Relaxed structures from a DFT study of Al on Hf's site next to Sn on Hf's site in HfO2 (P21/c)

They can include metastable forms, forms that only their symmetry keeps from distorting, and reference structures, such as a clean host or a free molecule. Many lattices were held, and may come from another functional. Learned potentials proposed many of the starting structures, and made any amorphous part.

A supercell with the defect (1 Al, 46 Hf, 96 O and 1 Sn atoms, charge -1), relaxed in r2SCAN:
144
Lattice="-4.2489 10.3633 -5.2169 4.2489 10.3633 5.2169 11.0918 -5.1816 -5.2374" pbc="T T T"
Al 7.859 5.293 -8.742
O 6.256 6.422 -8.052
O 6.717 3.86 -7.723
O 6.656 8.994 -7.735
O 8.487 6.017 -7.067
O 3.396 6.075 -7.051
O 8.504 11.223 -7.059
O 8.492 0.9 -7.05
Hf 5.127 4.977 -6.789
Hf 5.093 10.131 -6.762
Hf 7.33 7.518 -6.372
Hf 7.304 2.381 -6.317
Hf 2.191 7.552 -6.308
O 8.963 -1.658 -6.022
O 3.92 3.478 -6.034
O 9.026 3.463 -6.009
O 9.026 8.632 -6.036
O -1.206 8.658 -6.013
O 3.898 8.653 -6.018
O 10.657 -3.764 -5.551
O 10.853 6.44 -5.36
O 5.742 6.452 -5.381
O 5.745 11.629 -5.356
O 5.739 1.257 -5.342
O 10.851 1.258 -5.349
O 0.622 6.44 -5.335
O 0.585 11.596 -5.335
O 10.864 11.655 -5.346
O 6.224 3.928 -5.107
O 1.113 9.106 -5.105
O 6.226 9.111 -5.125
O 8.052 6.877 -4.45
O 8.058 1.703 -4.423
O 2.948 6.884 -4.423
O -2.369 11.92 -4.426
O 2.938 12.067 -4.434
O 8.081 12.081 -4.439
Hf 9.807 -2.435 -4.159
Sn -0.626 13.018 -4.202
Hf 4.653 2.808 -4.144
Hf 9.775 2.792 -4.135
Hf -0.484 8.022 -4.119
Hf 4.666 7.992 -4.147
Hf 9.755 7.985 -4.142
Hf 4.652 13.177 -4.146
Hf 9.827 13.233 -4.143
Hf 6.886 0.199 -3.703
Hf 12.003 0.187 -3.722
Hf 1.749 5.401 -3.699
Hf 6.872 5.399 -3.708
Hf 11.985 5.402 -3.72
Hf 1.757 10.583 -3.703
Hf 6.882 10.594 -3.726
Hf 11.98 10.597 -3.704
Hf 6.875 15.763 -3.709
O 8.588 -0.9 -3.413
O 3.455 4.285 -3.4
O 8.579 4.289 -3.414
O -1.675 9.479 -3.383
O 3.467 9.486 -3.421
O 8.578 9.481 -3.422
O 3.463 14.666 -3.414
O 8.577 14.653 -3.416
O 5.307 1.332 -2.73
O 10.437 1.307 -2.744
O 0.191 6.534 -2.723
O 5.297 6.504 -2.74
O 10.396 6.51 -2.748
O 5.301 11.699 -2.749
O 10.412 11.712 -2.733
O 0.179 11.761 -2.745
O 5.307 16.872 -2.731
O 5.781 -1.343 -2.502
O 0.649 3.839 -2.505
O 10.902 3.833 -2.508
O 5.778 3.851 -2.478
O 5.783 9.027 -2.507
O 10.89 9.037 -2.499
O 0.67 9.056 -2.493
O 5.785 14.217 -2.509
O 0.744 14.293 -2.391
O 2.506 0.875 -1.85
O 7.621 0.873 -1.811
O 2.495 6.045 -1.806
O 12.69 6.043 -1.835
O 7.625 6.061 -1.83
O 2.484 11.239 -1.815
O 7.617 11.244 -1.83
O 2.515 16.464 -1.818
Hf 4.208 -0.226 -1.544
Hf 4.189 4.931 -1.504
Hf -0.902 4.96 -1.512
Hf 9.34 4.959 -1.538
Hf -0.905 10.138 -1.514
Hf 4.216 10.146 -1.537
Hf 9.329 10.148 -1.53
Hf -0.866 15.316 -1.505
Hf 4.213 15.345 -1.532
Hf 1.243 2.307 -1.105
Hf 6.426 2.371 -1.087
Hf 11.585 2.36 -1.1
Hf 6.428 7.538 -1.096
Hf 1.318 7.556 -1.088
Hf 11.551 7.563 -1.098
Hf 6.449 12.749 -1.11
Hf 1.323 12.768 -1.089
Hf 1.326 17.95 -1.082
O 2.968 3.435 -0.8
O 8.129 3.481 -0.804
O 13.297 3.465 -0.817
O 3.037 8.644 -0.811
O 8.137 8.648 -0.815
O 3.051 13.838 -0.801
O 4.877 11.623 -0.151
O 4.865 6.405 -0.123
O 9.973 6.435 -0.129
O 0.239 3.937 0.109
O 10.471 3.923 0.096
O 0.25 9.095 0.123
O 5.345 9.093 0.104
O 10.447 9.104 0.108
O 5.366 14.291 0.104
O 5.28 3.858 0.157
O 0.228 14.297 0.151
O 0.257 19.638 0.193
O 2.082 6.874 0.792
O 7.175 6.876 0.785
O 12.287 6.897 0.784
O 2.071 12.089 0.803
O 7.199 12.069 0.769
O 2.073 17.268 0.8
Hf 3.78 7.993 1.095
Hf 8.888 7.971 1.071
Hf 3.789 13.18 1.076
Hf 5.966 5.365 1.53
Hf 6.009 10.577 1.491
O 2.63 4.243 1.834
O 2.601 9.484 1.802
O 7.714 9.469 1.793
O 2.598 14.675 1.805
O 4.446 11.674 2.427
O 4.427 6.529 2.494
O 4.922 9.037 2.729
Hf 3.358 10.177 3.718
